Relaxed point defects in Ca2BiVO6 (Cmc21)

Each is one defect in a periodic cell, named by the atoms that it adds and removes. Nearby atoms may have rearranged, and its site needn't be the most stable one. Unless it was free, the lattice is the bulk crystal's, which may come from another functional.

One O vacancy (Bi8Ca16O47V8, charge +2), loosely relaxed in r2SCAN:
79
Lattice="-8.8777 0 5.5444 -8.8777 0 -5.5444 0 -11.9367 0" pbc="T T T"
Bi -8.894 -7.045 -5.403
O -10.306 -5.828 -4.147
O -8.882 -2.292 -4.1
O -7.57 -5.882 -3.878
O -8.897 -11.31 -3.757
O -10.214 -8.919 -3.752
O -7.463 -8.989 -3.727
O -11.849 -3.055 -3.637
V -8.864 -9.738 -3.055
Ca -6.092 -7.335 -2.848
Bi -9.084 -4.677 -2.825
Ca -7.123 -1.277 -2.798
Ca -10.594 -1.205 -2.794
Bi -4.444 -10.876 -2.711
Bi -13.317 -10.836 -2.704
Ca -11.525 -7.259 -2.744
O -11.96 -0.051 -1.378
O -5.785 -0.082 -1.379
O -14.67 -0.044 -1.379
O -3.067 -0.042 -1.378
O -8.883 -9.741 -1.331
O -9.946 -6.044 -1.349
O -13.312 -3.791 -1.257
O -4.485 -3.753 -1.304
O -14.657 -8.889 -0.953
O -13.204 -6.587 -0.984
O -4.579 -6.568 -0.994
O -7.565 -3.144 -0.989
O -10.3 -2.98 -0.959
O -8.823 -0.698 -0.991
O -11.864 -8.921 -0.939
O -5.887 -8.903 -0.919
O -3.106 -8.872 -0.923
V -13.257 -8.163 -0.28
V -8.886 -2.271 -0.286
V -4.504 -8.134 -0.246
Ca -15.993 -10.66 -0.019
Ca -10.616 -10.709 -0.017
Ca -7.137 -10.71 -0.032
Ca -1.763 -10.635 -0.015
Ca -11.57 -4.721 0.029
Ca -2.746 -4.66 -0.038
Ca -15.07 -4.674 0.07
Bi -13.318 -1.089 0.06
Bi -4.414 -1.064 0.072
Ca -6.119 -4.539 0.17
Bi -9.018 -7.215 0.296
O -7.551 -5.939 1.281
O -14.677 -11.89 1.39
O -11.96 -11.895 1.4
O -5.785 -11.87 1.391
O -3.073 -11.858 1.397
O -8.866 -2.273 1.439
O -13.276 -8.184 1.451
O -4.437 -8.119 1.475
O -10.289 -5.993 1.469
O -8.875 -11.3 1.811
O -7.476 -8.959 1.847
O -10.196 -8.897 1.775
O -13.364 -5.363 1.81
O -4.478 -5.307 1.82
O -11.915 -3.072 1.849
O -14.695 -3.005 1.815
O -5.762 -2.955 1.872
V -8.852 -9.729 2.513
V -13.332 -3.783 2.511
V -4.397 -3.754 2.566
Ca -11.613 -7.269 2.846
Ca -6.148 -7.202 2.784
Ca -10.624 -1.281 2.753
Ca -7.137 -1.24 2.754
Bi -8.894 -4.889 2.921
O -8.884 -9.677 4.235
O -10.237 -6.041 4.221
O -7.518 -6.02 4.241
O -10.242 -3.004 4.548
O -7.502 -3.001 4.57
O -8.867 -0.65 4.563
V -8.874 -2.224 5.249

One Ca vacancy (Bi8Ca15O48V8, charge -2), loosely relaxed in r2SCAN:
79
Lattice="-8.8777 0 5.5444 -8.8777 0 -5.5444 0 -11.9367 0" pbc="T T T"
Bi -8.814 -7.133 -5.444
O -10.21 -5.962 -4.132
O -7.491 -5.912 -4.127
O -8.926 -2.241 -4.1
O -10.227 -9.017 -3.753
O -8.927 -11.402 -3.523
O -7.489 -8.926 -3.544
V -8.857 -9.759 -2.997
Ca -7.186 -1.167 -2.863
Bi -4.461 -10.879 -2.766
Ca -6.138 -7.228 -2.758
Ca -10.611 -1.209 -2.78
Ca -11.489 -7.316 -2.748
Bi -8.855 -4.896 -2.708
Bi -13.334 -10.859 -2.633
O -14.518 -0.265 -1.46
O -10.197 -6.016 -1.361
O -7.482 -5.982 -1.353
O -3.134 -0.069 -1.374
O -11.88 -0.003 -1.355
O -5.861 0.001 -1.37
O -8.903 -9.649 -1.264
O -13.344 -3.773 -1.328
O -4.468 -3.806 -1.298
O -14.634 -8.781 -1.055
O -11.898 -8.917 -0.954
O -4.329 -6.617 -1.005
O -13.197 -6.525 -0.971
O -3.04 -8.995 -0.911
O -5.818 -8.876 -0.892
O -10.295 -2.941 -0.928
O -7.525 -2.926 -0.944
O -8.907 -0.589 -0.886
V -4.388 -8.174 -0.254
V -13.282 -8.124 -0.292
V -8.909 -2.181 -0.246
Ca -1.608 -10.759 -0.014
Ca -10.585 -10.653 0.002
Ca -7.149 -10.608 -0.003
Ca -2.741 -4.823 -0.001
Ca -15.07 -4.68 0.001
Ca -11.603 -4.742 -0.021
Ca -6.228 -4.614 0.025
Bi -8.848 -7.047 0.094
Bi -13.243 -1.115 0.059
Bi -4.504 -1.031 0.079
O -11.875 -11.868 1.406
O -3.112 -11.869 1.398
O -5.835 -11.809 1.388
O -13.316 -8.162 1.448
O -10.25 -5.924 1.414
O -7.53 -5.863 1.422
O -14.547 -0.098 1.433
O -4.377 -8.116 1.47
O -8.908 -2.23 1.481
O -10.24 -8.95 1.71
O -4.498 -5.285 1.741
O -8.818 -11.277 1.847
O -7.483 -8.881 1.822
O -13.345 -5.364 1.793
O -3.075 -2.981 1.841
O -5.863 -2.946 1.847
O -14.749 -3.057 1.854
O -11.954 -3.051 1.862
V -8.87 -9.67 2.489
V -13.354 -3.802 2.519
V -4.473 -3.726 2.491
Ca -11.541 -7.32 2.762
Ca -6.128 -7.185 2.758
Ca -10.675 -1.299 2.777
Ca -7.212 -1.149 2.804
Bi -8.906 -4.912 2.896
O -9.03 -9.542 4.167
O -10.208 -6.128 4.194
O -7.499 -6.026 4.194
O -9.09 -0.716 4.512
O -10.295 -3.113 4.621
O -7.535 -2.961 4.591
V -8.95 -2.254 5.263

One Ca vacancy (Bi8Ca15O48V8, charge -1, atomic moments summing to 0.9 μB), loosely relaxed in r2SCAN:
79
Lattice="-8.8777 0 5.5444 -8.8777 0 -5.5444 0 -11.9367 0" pbc="T T T"
Bi -8.815 -7.136 -5.456
O -10.211 -5.963 -4.14
O -7.492 -5.923 -4.134
O -8.945 -2.248 -4.102
O -10.196 -9.028 -3.766
O -5.939 -3.069 -3.684
O -8.913 -11.42 -3.511
O -7.455 -8.956 -3.544
V -8.831 -9.771 -2.998
Ca -11.466 -7.334 -2.756
Ca -6.13 -7.227 -2.771
Ca -10.599 -1.223 -2.781
Ca -7.225 -1.199 -2.814
Bi -4.467 -10.886 -2.709
Bi -8.849 -4.894 -2.72
Bi -13.333 -10.855 -2.625
O -10.19 -6.022 -1.372
O -7.471 -5.98 -1.362
O -14.505 -0.3 -1.431
O -3.143 -0.06 -1.363
O -5.862 -11.927 -1.347
O -8.889 -9.648 -1.265
O -4.465 -3.785 -1.329
O -13.348 -3.681 -1.298
O -11.893 -0.036 -1.325
O -14.596 -8.836 -1.09
O -3.047 -9.031 -0.951
O -11.882 -8.95 -0.965
O -4.308 -6.627 -1
O -13.186 -6.549 -0.981
O -5.801 -8.889 -0.915
O -10.309 -2.933 -0.927
O -7.532 -2.901 -0.932
O -8.934 -0.585 -0.874
V -13.266 -8.152 -0.307
V -4.374 -8.191 -0.267
V -8.928 -2.178 -0.233
Ca -1.58 -10.749 -0.008
Ca -10.544 -10.644 0.013
Ca -7.146 -10.577 0.017
Ca -11.607 -4.755 -0.039
Ca -2.743 -4.833 -0.013
Ca -15.089 -4.681 -0.012
Ca -6.233 -4.6 0.018
Bi -8.839 -7.035 0.085
Bi -13.217 -1.066 0.084
Bi -4.508 -1.031 0.112
O -11.89 -11.868 1.413
O -5.827 -11.783 1.427
O -3.117 -11.839 1.421
O -13.306 -8.194 1.436
O -10.247 -5.915 1.406
O -7.52 -5.859 1.416
O -4.358 -8.158 1.462
O -8.932 -2.228 1.495
O -14.535 -0.155 1.467
O -10.23 -8.958 1.71
O -7.471 -8.884 1.821
O -13.349 -5.338 1.771
O -4.51 -5.255 1.771
O -12.051 -2.952 1.765
O -5.861 -2.907 1.842
O -3.099 -2.945 1.83
O -8.807 -11.276 1.851
V -8.858 -9.666 2.495
V -13.392 -3.776 2.491
V -4.483 -3.69 2.505
Ca -11.529 -7.321 2.749
Ca -6.113 -7.185 2.748
Ca -10.685 -1.333 2.803
Ca -7.249 -1.155 2.812
Bi -8.897 -4.914 2.89
O -9.014 -9.538 4.173
O -10.203 -6.133 4.186
O -7.49 -6.04 4.183
O -9.101 -0.714 4.516
O -10.318 -3.1 4.602
O -7.554 -2.958 4.585
V -8.968 -2.257 5.262

One V vacancy (Bi8Ca16O48V7, charge -5), loosely relaxed in r2SCAN:
79
Lattice="-8.8777 0 5.5444 -8.8777 0 -5.5444 0 -11.9367 0" pbc="T T T"
Bi -8.877 -7.423 -5.163
O -10.378 -8.678 -4.185
O -7.377 -8.678 -4.184
O -10.238 -5.825 -4.067
O -7.516 -5.824 -4.067
O -8.878 -2.496 -4.092
O -8.877 -11.728 -3.935
Ca -11.464 -7.368 -2.859
Ca -6.29 -7.368 -2.859
Ca -10.483 -1.082 -2.89
Ca -7.272 -1.082 -2.89
Bi -8.877 -4.887 -2.674
Bi -13.392 -10.828 -2.645
Bi -4.364 -10.828 -2.646
O -10.258 -6.111 -1.368
O -7.496 -6.11 -1.368
O -11.946 -0.016 -1.373
O -5.809 -0.016 -1.372
O -13.302 -3.774 -1.328
O -4.453 -3.774 -1.328
O -14.669 -0.088 -1.325
O -3.087 -0.088 -1.325
O -14.61 -9 -1.022
O -3.146 -9.001 -1.022
O -11.916 -8.925 -0.976
O -5.839 -8.924 -0.975
O -13.337 -6.591 -0.968
O -4.418 -6.592 -0.967
O -10.269 -2.938 -0.889
O -7.487 -2.937 -0.889
O -8.879 -0.577 -0.938
O -8.878 -9.354 -0.69
V -13.304 -8.179 -0.291
V -4.451 -8.18 -0.29
V -8.878 -2.17 -0.248
Ca -10.537 -10.589 -0.051
Ca -7.219 -10.589 -0.051
Bi -8.877 -7.212 0.023
Ca -15.095 -4.775 -0.019
Ca -11.557 -4.782 -0.02
Ca -6.199 -4.781 -0.02
Ca -2.66 -4.776 -0.019
Bi -13.249 -1.052 0.098
Bi -4.506 -1.052 0.098
Ca -16.144 -10.598 0.304
Ca -1.612 -10.599 0.303
O -14.573 -11.853 1.426
O -3.183 -11.852 1.426
O -11.885 -11.845 1.421
O -5.87 -11.845 1.421
O -13.266 -8.196 1.438
O -4.488 -8.197 1.439
O -10.309 -5.917 1.426
O -7.446 -5.916 1.427
O -8.878 -2.179 1.472
O -13.319 -5.278 1.73
O -4.435 -5.277 1.73
O -14.697 -2.926 1.841
O -3.057 -2.925 1.841
O -8.877 -11.358 1.903
O -11.938 -2.941 1.853
O -5.817 -2.941 1.853
O -10.291 -9.01 1.995
O -7.462 -9.011 1.995
V -13.329 -3.727 2.489
V -4.426 -3.727 2.489
V -8.877 -9.774 2.593
Ca -11.581 -7.208 2.784
Ca -6.173 -7.207 2.784
Ca -10.58 -1.234 2.813
Ca -7.175 -1.234 2.813
Bi -8.877 -4.997 2.904
O -10.319 -6.023 4.154
O -7.435 -6.022 4.153
O -8.877 -9.799 4.313
O -8.878 -0.771 4.443
O -10.272 -3.016 4.59
O -7.483 -3.016 4.589
V -8.878 -2.283 5.274

One V vacancy (Bi8Ca16O48V7, charge -4, atomic moments summing to 0.8 μB), loosely relaxed in r2SCAN:
79
Lattice="-8.8777 0 5.5444 -8.8777 0 -5.5444 0 -11.9367 0" pbc="T T T"
Bi -8.877 -7.444 -5.146
O -10.371 -8.675 -4.174
O -7.383 -8.675 -4.174
O -10.243 -5.821 -4.068
O -7.512 -5.821 -4.068
O -8.878 -2.499 -4.101
O -8.877 -11.716 -3.911
Ca -11.467 -7.37 -2.856
Ca -6.288 -7.369 -2.855
Ca -10.487 -1.08 -2.89
Ca -7.268 -1.08 -2.89
Bi -8.878 -4.853 -2.718
Bi -13.388 -10.829 -2.643
Bi -4.367 -10.829 -2.643
O -11.934 -11.931 -1.361
O -5.822 -11.931 -1.361
O -10.236 -6.099 -1.36
O -7.519 -6.099 -1.36
O -13.29 -3.786 -1.331
O -4.465 -3.786 -1.331
O -14.661 -0.092 -1.325
O -3.095 -0.093 -1.325
O -14.603 -8.998 -1.017
O -3.152 -8.998 -1.017
O -11.9 -8.909 -0.962
O -5.855 -8.909 -0.961
O -13.341 -6.59 -0.96
O -4.414 -6.59 -0.96
O -10.264 -2.914 -0.89
O -7.492 -2.914 -0.891
O -8.878 -0.528 -0.915
O -8.877 -9.215 -0.674
V -13.298 -8.176 -0.282
V -4.457 -8.176 -0.282
V -8.878 -2.137 -0.246
Ca -10.558 -10.586 -0.019
Ca -7.197 -10.586 -0.019
Bi -8.877 -7.127 0.008
Ca -15.074 -4.783 -0.027
Ca -2.681 -4.783 -0.027
Ca -11.562 -4.75 -0.016
Ca -6.194 -4.749 -0.016
Bi -4.515 -1.05 0.096
Bi -13.241 -1.05 0.096
Ca -16.139 -10.606 0.31
Ca -1.616 -10.606 0.309
O -14.566 -11.861 1.429
O -3.189 -11.861 1.429
O -11.879 -11.838 1.423
O -5.876 -11.838 1.423
O -13.272 -8.2 1.446
O -4.483 -8.2 1.446
O -10.256 -6.015 1.375
O -7.499 -6.015 1.375
O -8.878 -2.175 1.471
O -13.292 -5.287 1.72
O -4.463 -5.287 1.72
O -14.685 -2.942 1.831
O -3.07 -2.942 1.831
O -8.877 -11.349 1.886
O -11.919 -2.963 1.852
O -5.836 -2.963 1.852
O -10.287 -9.022 1.987
O -7.466 -9.022 1.987
V -13.319 -3.738 2.486
V -4.436 -3.738 2.485
V -8.877 -9.779 2.602
Ca -11.586 -7.254 2.793
Ca -6.168 -7.253 2.793
Ca -10.586 -1.239 2.816
Ca -7.169 -1.24 2.816
Bi -8.877 -4.996 2.924
O -10.33 -6.005 4.115
O -7.425 -6.005 4.115
O -8.877 -9.804 4.32
O -8.878 -0.788 4.451
O -10.268 -3.046 4.574
O -7.488 -3.045 4.574
V -8.878 -2.308 5.261

One Bi vacancy (Bi7Ca16O48V8, charge -3), loosely relaxed in r2SCAN:
79
Lattice="-8.8777 0 5.5444 -8.8777 0 -5.5444 0 -11.9367 0" pbc="T T T"
O -7.363 -5.75 -4.044
O -10.395 -5.749 -4.043
O -8.879 -2.146 -4.049
O -8.874 -11.333 -3.762
O -10.301 -9.063 -3.637
O -7.449 -9.063 -3.636
V -8.875 -9.774 -3.017
Ca -11.511 -7.2 -2.867
Ca -6.241 -7.196 -2.868
Bi -8.879 -4.939 -2.848
Ca -10.629 -1.296 -2.741
Ca -7.13 -1.294 -2.742
Bi -13.296 -10.83 -2.645
Bi -4.46 -10.828 -2.647
O -10.225 -6.1 -1.371
O -7.53 -6.099 -1.372
O -8.876 -9.832 -1.289
O -13.304 -3.743 -1.328
O -4.454 -3.743 -1.329
O -11.958 -0.069 -1.331
O -5.798 -0.069 -1.331
O -14.667 -0.033 -1.328
O -3.09 -0.033 -1.328
O -14.64 -8.968 -0.971
O -3.113 -8.968 -0.969
O -13.246 -6.616 -0.995
O -4.508 -6.616 -0.994
O -8.88 -0.637 -0.995
O -11.895 -8.989 -0.909
O -5.858 -8.99 -0.908
O -10.286 -2.94 -0.879
O -7.473 -2.939 -0.879
V -13.274 -8.181 -0.283
V -4.479 -8.181 -0.282
V -8.879 -2.194 -0.241
Ca -10.606 -10.689 0.038
Ca -7.147 -10.688 0.038
Ca -16.006 -10.596 0.041
Ca -1.747 -10.597 0.04
Bi -8.877 -7.105 0.027
Ca -11.553 -4.787 -0.047
Ca -6.205 -4.785 -0.047
Ca -15.118 -4.738 -0.041
Ca -2.641 -4.74 -0.04
Bi -13.333 -1.102 0.125
Bi -4.423 -1.104 0.127
O -10.228 -5.993 1.329
O -7.529 -5.992 1.328
O -14.684 -11.878 1.436
O -11.978 -11.878 1.446
O -5.776 -11.877 1.446
O -3.071 -11.878 1.436
O -13.314 -8.189 1.441
O -4.439 -8.19 1.442
O -8.879 -2.12 1.477
O -8.875 -11.337 1.802
O -13.236 -5.312 1.763
O -4.524 -5.312 1.763
O -11.896 -2.954 1.847
O -5.862 -2.953 1.848
O -14.635 -2.935 1.821
O -3.123 -2.935 1.822
O -10.28 -9.038 1.885
O -7.473 -9.037 1.885
V -8.876 -9.767 2.545
V -13.276 -3.753 2.491
V -4.482 -3.753 2.491
Ca -11.548 -7.199 2.774
Ca -6.205 -7.195 2.772
Ca -10.61 -1.252 2.812
Ca -7.147 -1.25 2.812
Bi -8.878 -4.944 2.911
O -10.399 -5.86 4.02
O -7.357 -5.861 4.02
O -8.876 -9.804 4.257
O -8.88 -0.577 4.575
O -10.283 -2.861 4.653
O -7.478 -2.861 4.653
V -8.88 -2.136 5.312

One Bi vacancy (Bi7Ca16O48V8, charge -2, atomic moments summing to 0.9 μB), loosely relaxed in r2SCAN:
79
Lattice="-8.8777 0 5.5444 -8.8777 0 -5.5444 0 -11.9367 0" pbc="T T T"
O -10.368 -5.725 -4.042
O -7.388 -5.725 -4.043
O -8.879 -2.212 -4.038
O -8.875 -11.329 -3.741
O -10.298 -9.041 -3.638
O -7.455 -9.039 -3.638
V -8.876 -9.762 -3.014
Ca -11.539 -7.225 -2.849
Ca -6.214 -7.222 -2.849
Bi -8.878 -5.004 -2.792
Ca -10.628 -1.286 -2.755
Ca -7.131 -1.283 -2.755
Bi -13.296 -10.841 -2.663
Bi -4.459 -10.838 -2.664
O -10.211 -6.091 -1.363
O -7.544 -6.09 -1.364
O -8.877 -9.816 -1.284
O -13.301 -3.749 -1.33
O -4.456 -3.749 -1.33
O -11.958 -0.065 -1.341
O -5.796 -0.065 -1.342
O -14.674 -0.021 -1.341
O -3.084 -0.022 -1.341
O -3.123 -8.95 -0.96
O -14.628 -8.95 -0.963
O -13.226 -6.61 -1.008
O -4.528 -6.611 -1.007
O -8.88 -0.669 -0.996
O -11.884 -8.971 -0.914
O -5.869 -8.971 -0.913
O -10.272 -2.991 -0.932
O -7.487 -2.99 -0.932
V -13.261 -8.168 -0.276
V -4.492 -8.169 -0.276
V -8.88 -2.237 -0.267
Ca -10.608 -10.697 0.033
Ca -7.146 -10.695 0.033
Ca -16.008 -10.587 0.032
Ca -1.745 -10.59 0.031
Ca -11.57 -4.774 -0.025
Ca -6.187 -4.772 -0.024
Ca -15.103 -4.663 -0.036
Ca -2.656 -4.667 -0.036
Bi -8.877 -7.113 0.075
Bi -13.341 -1.096 0.106
Bi -4.415 -1.098 0.108
O -14.689 -11.872 1.422
O -11.983 -11.881 1.432
O -5.773 -11.88 1.432
O -3.066 -11.872 1.421
O -13.297 -8.166 1.45
O -10.228 -5.998 1.352
O -7.528 -5.998 1.352
O -4.457 -8.168 1.451
O -8.879 -2.179 1.455
O -8.875 -11.351 1.821
O -13.263 -5.314 1.756
O -4.496 -5.315 1.757
O -11.897 -2.973 1.837
O -5.86 -2.973 1.838
O -14.643 -2.943 1.812
O -3.115 -2.944 1.811
O -10.275 -9.034 1.874
O -7.477 -9.033 1.875
V -8.876 -9.767 2.543
V -13.283 -3.756 2.487
V -4.475 -3.756 2.487
Ca -11.543 -7.227 2.806
Ca -6.209 -7.224 2.805
Ca -10.609 -1.245 2.794
Ca -7.148 -1.244 2.794
Bi -8.878 -4.962 2.934
O -10.391 -5.857 4.069
O -7.364 -5.855 4.068
O -8.876 -9.767 4.254
O -10.277 -2.856 4.633
O -7.484 -2.856 4.632
O -8.881 -0.569 4.613
V -8.881 -2.141 5.318

One interstitial O atom (Bi8Ca16O49V8, charge -2), loosely relaxed in r2SCAN:
81
Lattice="-8.8777 0 5.5444 -8.8777 0 -5.5444 0 -11.9367 0" pbc="T T T"
Bi -8.924 -7.053 -5.469
O -7.574 -5.963 -4.137
O -10.254 -5.895 -4.13
O -8.78 -2.154 -4.057
O -8.934 -11.225 -3.796
O -10.227 -8.878 -3.696
O -7.454 -8.943 -3.713
V -8.846 -9.684 -3.044
Ca -11.588 -7.211 -2.767
Ca -6.111 -7.119 -2.79
Ca -10.571 -1.253 -2.807
Bi -13.317 -10.934 -2.73
Bi -4.441 -10.824 -2.737
Bi -8.876 -4.875 -2.692
Ca -6.804 -1.436 -2.738
O -4.439 -1.799 -2.5
O -10.205 -6.049 -1.372
O -7.503 -5.975 -1.358
O -14.672 -0.119 -1.382
O -11.963 -0.118 -1.381
O -5.839 -11.793 -1.323
O -3.041 -11.793 -1.324
O -8.856 -9.705 -1.316
O -4.439 -4.037 -1.293
O -13.318 -3.791 -1.287
O -13.317 -6.653 -1.019
O -10.218 -3.013 -0.957
O -14.709 -8.975 -0.946
O -11.925 -8.975 -0.946
O -5.842 -8.868 -0.935
O -3.038 -8.867 -0.935
O -4.441 -6.594 -0.945
O -8.988 -0.593 -0.934
O -7.447 -2.865 -0.843
O -1.432 -2.865 -0.843
V -13.317 -8.222 -0.284
V -4.44 -8.154 -0.25
V -8.91 -2.165 -0.238
Bi -4.44 -1.056 -0.111
Ca -16.059 -10.731 -0.043
Ca -10.576 -10.731 -0.043
Ca -7.128 -10.586 0.049
Ca -1.752 -10.585 0.048
Ca -15.024 -4.779 0.047
Ca -11.611 -4.779 0.047
Ca -6.183 -4.664 0.025
Ca -2.695 -4.663 0.025
Bi -8.833 -7.053 0.076
Bi -13.318 -1.094 0.115
O -5.813 -11.906 1.389
O -3.066 -11.906 1.389
O -14.691 -11.835 1.36
O -11.944 -11.834 1.36
O -13.317 -8.192 1.438
O -10.183 -5.962 1.407
O -7.502 -5.895 1.415
O -4.44 -8.178 1.482
O -8.977 -2.154 1.487
O -8.823 -11.225 1.75
O -14.867 -3.286 1.741
O -11.768 -3.285 1.741
O -10.302 -8.942 1.831
O -7.529 -8.879 1.849
O -13.317 -5.35 1.796
O -4.439 -5.35 1.827
O -5.841 -3.027 1.881
O -3.038 -3.026 1.882
V -8.911 -9.683 2.501
V -4.439 -3.773 2.538
V -13.317 -3.619 2.557
Ca -7.185 -1.254 2.737
Ca -6.169 -7.212 2.778
Ca -11.645 -7.119 2.755
Ca -10.953 -1.436 2.806
Bi -8.881 -4.876 2.852
O -8.9 -9.704 4.228
O -10.254 -5.975 4.186
O -7.551 -6.049 4.173
O -7.538 -3.013 4.587
O -8.768 -0.593 4.61
V -8.846 -2.165 5.307

One interstitial O atom (Bi8Ca16O49V8, charge -1, atomic moments summing to 0.9 μB), loosely relaxed in r2SCAN:
81
Lattice="-8.8777 0 5.5444 -8.8777 0 -5.5444 0 -11.9367 0" pbc="T T T"
Bi -8.91 -7.055 -5.471
O -7.539 -5.937 -4.156
O -10.239 -5.895 -4.136
O -8.764 -2.176 -4.059
O -8.946 -11.247 -3.771
O -7.463 -8.976 -3.689
O -10.232 -8.887 -3.708
V -8.872 -9.701 -3.028
Ca -11.577 -7.226 -2.781
Ca -6.145 -7.177 -2.785
Ca -10.545 -1.197 -2.803
Bi -13.317 -10.844 -2.675
Bi -4.44 -10.815 -2.713
Bi -8.867 -4.876 -2.702
Ca -6.832 -1.46 -2.683
O -4.44 -2.049 -2.155
O -10.2 -6.056 -1.395
O -7.505 -5.997 -1.366
O -4.439 -4.053 -1.371
O -14.678 -0.074 -1.359
O -11.957 -0.074 -1.359
O -5.813 -11.826 -1.314
O -3.066 -11.826 -1.315
O -8.898 -9.712 -1.3
O -13.317 -3.775 -1.33
O -13.318 -6.609 -1.005
O -4.441 -6.572 -0.962
O -10.23 -2.996 -0.982
O -14.707 -8.95 -0.926
O -11.928 -8.95 -0.927
O -5.838 -8.863 -0.938
O -3.043 -8.863 -0.938
O -7.467 -2.911 -0.854
O -1.412 -2.91 -0.853
O -8.945 -0.605 -0.93
V -13.318 -8.185 -0.274
V -4.44 -8.134 -0.259
V -8.914 -2.18 -0.24
Ca -15.052 -4.775 -0.066
Ca -11.583 -4.775 -0.066
Ca -16.036 -10.734 0.026
Ca -10.599 -10.734 0.025
Ca -7.136 -10.584 0.03
Ca -1.743 -10.583 0.029
Ca -6.188 -4.677 0.022
Ca -2.691 -4.677 0.022
Bi -8.846 -7.054 0.073
Bi -13.317 -1.114 0.06
Bi -4.439 -0.99 0.055
O -14.664 -11.92 1.422
O -11.97 -11.92 1.422
O -5.823 -11.804 1.441
O -3.056 -11.804 1.441
O -13.317 -8.186 1.447
O -10.217 -5.937 1.389
O -7.517 -5.894 1.408
O -4.44 -8.151 1.472
O -8.993 -2.176 1.485
O -14.747 -3.183 1.579
O -11.887 -3.183 1.579
O -8.811 -11.247 1.774
O -7.525 -8.888 1.837
O -13.317 -5.405 1.822
O -4.439 -5.292 1.766
O -5.837 -2.961 1.847
O -3.042 -2.961 1.847
O -10.293 -8.975 1.854
V -13.317 -3.733 2.394
V -8.885 -9.701 2.517
V -4.439 -3.723 2.493
Ca -7.212 -1.197 2.741
Ca -11.612 -7.177 2.759
Ca -6.18 -7.226 2.764
Bi -8.89 -4.876 2.843
Ca -10.924 -1.46 2.862
O -7.556 -6.056 4.15
O -8.858 -9.712 4.244
O -10.251 -5.997 4.179
O -7.528 -2.996 4.562
O -8.812 -0.606 4.615
V -8.843 -2.18 5.305

One interstitial Ca atom (Bi8Ca17O48V8, charge +2), loosely relaxed in r2SCAN:
81
Lattice="-8.8777 0 5.5444 -8.8777 0 -5.5444 0 -11.9367 0" pbc="T T T"
Bi -8.872 -7.016 -5.474
O -10.308 -6.005 -4.174
O -7.599 -5.691 -4.236
O -8.703 -1.971 -4.084
O -8.579 -10.78 -3.836
O -11.745 -3.136 -3.72
O -10.748 -9.095 -3.486
O -8.027 -8.241 -3.163
Ca -6.421 -9.893 -3.075
V -9.197 -9.46 -2.881
Ca -11.819 -7.116 -2.791
Bi -9.055 -4.809 -2.775
Ca -10.583 -1.381 -2.759
Ca -6.906 -1.286 -2.765
Bi -13.24 -10.909 -2.704
Ca -6.21 -6.734 -2.747
O -5.606 -11.728 -1.492
O -14.601 -0.181 -1.499
O -10.323 -6.029 -1.432
O -7.629 -5.724 -1.359
O -11.939 -0.158 -1.382
O -13.185 -3.803 -1.333
O -4.405 -3.792 -1.321
O -2.797 -0.134 -1.308
O -9.042 -9.804 -1.215
O -6.043 -8.85 -1.023
O -13.512 -6.756 -0.957
O -4.496 -6.601 -0.986
O -10.103 -2.979 -0.972
O -7.299 -2.82 -0.975
O -8.78 -0.585 -1.003
O -14.97 -9.034 -0.935
O -3.237 -9.026 -0.919
O -16.193 -2.981 -0.9
O -12.221 -9.152 -0.693
Ca -16.151 -10.984 -0.37
V -4.614 -8.18 -0.306
V -8.735 -2.166 -0.31
V -13.603 -8.304 -0.196
Ca -14.971 -4.772 -0.112
Ca -2.672 -4.749 -0.06
Ca -10.668 -10.827 -0.004
Bi -8.849 -7.014 -0.041
Ca -11.456 -4.664 0.007
Bi -13.343 -1.15 0.047
Bi -4.432 -1.049 0.032
Ca -7.209 -10.68 0.101
Ca -1.785 -10.563 0.125
Ca -6.175 -4.629 0.061
O -5.773 -11.887 1.339
O -14.593 -11.706 1.27
O -4.662 -8.201 1.404
O -10.25 -6.066 1.361
O -7.532 -5.934 1.37
O -8.729 -2.266 1.408
O -11.799 -0.281 1.414
O -3.05 -0.043 1.407
O -13.802 -8.304 1.561
O -8.904 -11.364 1.794
O -7.797 -8.93 1.779
O -13.323 -5.402 1.804
O -4.378 -5.382 1.794
O -5.632 -2.996 1.764
O -14.484 -2.921 1.796
O -10.628 -9.262 1.939
O -11.719 -3.216 1.91
V -9.085 -9.811 2.501
V -13.205 -3.816 2.509
V -4.297 -3.812 2.486
Ca -11.682 -7.266 2.724
Ca -7.008 -1.424 2.697
Bi -12.69 -10.91 2.832
Ca -6.369 -7.358 2.763
Bi -8.942 -4.958 2.791
Ca -10.424 -1.472 2.803
O -10.28 -6.117 4.12
O -7.57 -6.013 4.132
O -9.021 -9.8 4.216
O -8.709 -0.736 4.425
O -10.091 -3.053 4.695
V -8.709 -2.229 5.293
